Relaxed structures: Au(111) on HfO2(110) (polar orthorhombic hafnia structure)

The metal film is strained to fit the substrate, and the learned potential PET-MAD placed it. DFT then relaxed the substrate's upper half and the film's two nearest planes, with the rest of the film rigid.

The substrate's slab alone (24 Hf and 48 O atoms), relaxed in r2SCAN+rVV10:
72
Lattice="0 5.0449 0 -14.4965 0 0 0 0 30.0426" pbc="T T F"
O -9.702 1.201 5.5
O -2.454 1.201 5.5
O -14.096 3.395 5.515
O -6.848 3.395 5.515
O -9.609 3.814 5.671
O -2.361 3.814 5.671
Hf -11.287 0.007 5.947
Hf -4.039 0.007 5.947
O -13.192 0.827 6.04
O -5.944 0.827 6.04
Hf -7.954 4.971 5.973
Hf -0.706 4.971 5.973
O -11.689 3.233 6.796
O -4.441 3.233 6.796
Hf -13.534 2.542 7.247
Hf -9.733 2.509 7.228
Hf -6.286 2.542 7.247
Hf -2.484 2.509 7.228
O -8.044 1.267 7.596
O -0.796 1.267 7.596
O -10.879 0.718 7.706
O -3.631 0.718 7.706
O -8.005 3.81 7.702
O -0.757 3.81 7.702
O -13.146 1.255 9.059
O -5.897 1.255 9.059
O -10.331 3.217 9.101
O -3.083 3.217 9.101
O -13.059 3.787 9.154
O -5.811 3.787 9.154
Hf -7.611 0.016 9.394
Hf -0.362 0.016 9.394
Hf -11.4 5.023 9.566
Hf -4.152 5.023 9.566
O -9.432 0.693 9.977
O -2.184 0.693 9.977
O -7.925 3.215 10.413
O -0.677 3.215 10.413
Hf -13.213 2.501 10.815
Hf -5.964 2.501 10.815
Hf -9.755 2.54 10.987
Hf -2.507 2.54 10.987
O -11.555 1.265 11.227
O -4.307 1.265 11.227
O -14.283 0.695 11.28
O -7.035 0.695 11.28
O -11.469 3.778 11.321
O -4.221 3.778 11.321
O -9.361 1.289 12.679
O -2.113 1.289 12.679
O -13.732 3.242 12.676
O -6.484 3.242 12.676
O -9.322 3.791 12.784
O -2.074 3.791 12.784
Hf -11.079 0.022 13.134
Hf -3.831 0.022 13.134
Hf -7.632 5.033 13.153
Hf -0.384 5.033 13.153
O -12.924 0.713 13.584
O -5.676 0.713 13.584
O -11.421 3.352 14.342
O -4.173 3.352 14.342
Hf -13.326 2.53 14.434
Hf -9.412 2.451 14.407
Hf -6.078 2.53 14.434
Hf -2.164 2.451 14.407
O -7.756 1.293 14.709
O -0.508 1.293 14.709
O -10.518 0.875 14.865
O -3.27 0.875 14.865
O -7.664 3.726 14.882
O -0.415 3.726 14.882

The strained film alone (40 Au atoms), relaxed in r2SCAN+rVV10:
40
Lattice="0 5.0449 0 -14.4965 0 0 0 0 30.0426" pbc="T T F"
Au -11.636 0.771 17.148
Au -8.737 0.771 17.148
Au -5.838 0.771 17.148
Au -2.938 0.771 17.148
Au -0.039 0.771 17.148
Au -13.086 3.293 17.148
Au -10.187 3.293 17.148
Au -7.287 3.293 17.148
Au -4.388 3.293 17.148
Au -1.489 3.293 17.148
Au -11.638 2.441 19.536
Au -8.739 2.441 19.536
Au -5.84 2.441 19.536
Au -2.941 2.441 19.536
Au -0.041 2.441 19.536
Au -13.088 4.963 19.536
Au -10.189 4.963 19.536
Au -7.29 4.963 19.536
Au -4.39 4.963 19.536
Au -1.491 4.963 19.536
Au -13.087 1.593 21.87
Au -10.187 1.593 21.87
Au -7.288 1.593 21.87
Au -4.389 1.593 21.87
Au -1.489 1.593 21.87
Au -11.637 4.116 21.87
Au -8.738 4.116 21.87
Au -5.838 4.116 21.87
Au -2.939 4.116 21.87
Au -0.04 4.116 21.87
Au -11.637 0.753 24.237
Au -8.738 0.753 24.237
Au -5.838 0.753 24.237
Au -2.939 0.753 24.237
Au -0.04 0.753 24.237
Au -13.087 3.275 24.237
Au -10.187 3.275 24.237
Au -7.288 3.275 24.237
Au -4.389 3.275 24.237
Au -1.489 3.275 24.237
